Relaxed point defects in MoSeS (P-3m1)

Each is one defect in a periodic cell, named by the atoms that it adds and removes. Nearby atoms may have rearranged, and its site needn't be the most stable one. Unless it was free, the lattice is the bulk crystal's, which may come from another functional.

Nb in place of one Mo atom (Mo17NbS18Se18, atomic moments summing to 0.9 μB), relaxed in HSE06:
54
Lattice="9.7245 0 0 4.8622 8.4216 0 0 0 12.8705" pbc="T T T"
S 3.265 1.911 1.533
S 6.511 1.913 1.534
S 9.751 1.96 1.505
S 4.89 4.72 1.535
S 8.134 4.722 1.53
S 11.368 4.722 1.524
S 6.551 7.503 1.505
S 9.752 7.522 1.522
S 12.95 7.502 1.504
Nb 0.019 0.033 3.003
Mo 3.278 0.029 3.012
Mo 6.49 0.031 3.011
Mo 4.883 2.842 3.013
Mo 8.125 2.857 3.013
Mo 11.367 2.858 3.012
Mo 6.517 5.642 3.013
Mo 12.976 5.64 3.011
Mo 9.748 5.652 3.015
Se 3.266 1.911 4.677
Se 6.511 1.912 4.676
Se 9.751 1.949 4.706
Se 4.89 4.72 4.676
Se 8.133 4.72 4.681
Se 11.371 4.72 4.685
Se 6.544 7.506 4.705
Se 9.752 7.525 4.686
Se 12.958 7.505 4.704
Se 1.598 0.917 8.2
Se 4.84 0.918 8.2
Se 8.081 0.917 8.2
Se 3.219 3.724 8.201
Se 6.46 3.725 8.201
Se 9.702 3.725 8.201
Se 4.84 6.532 8.2
Se 8.082 6.531 8.201
Se 11.322 6.531 8.201
Mo 4.844 2.793 9.869
Mo 8.085 2.792 9.869
Mo 11.326 2.792 9.868
Mo 6.464 5.6 9.869
Mo 9.706 5.6 9.869
Mo 12.947 5.6 9.869
Mo 8.085 8.407 9.868
Mo 11.327 8.407 9.869
Mo 14.568 8.407 9.869
S 1.599 0.918 11.363
S 4.84 0.918 11.363
S 8.081 0.918 11.364
S 3.219 3.725 11.363
S 6.461 3.725 11.363
S 9.703 3.725 11.362
S 4.84 6.532 11.364
S 8.082 6.533 11.363
S 11.323 6.532 11.363
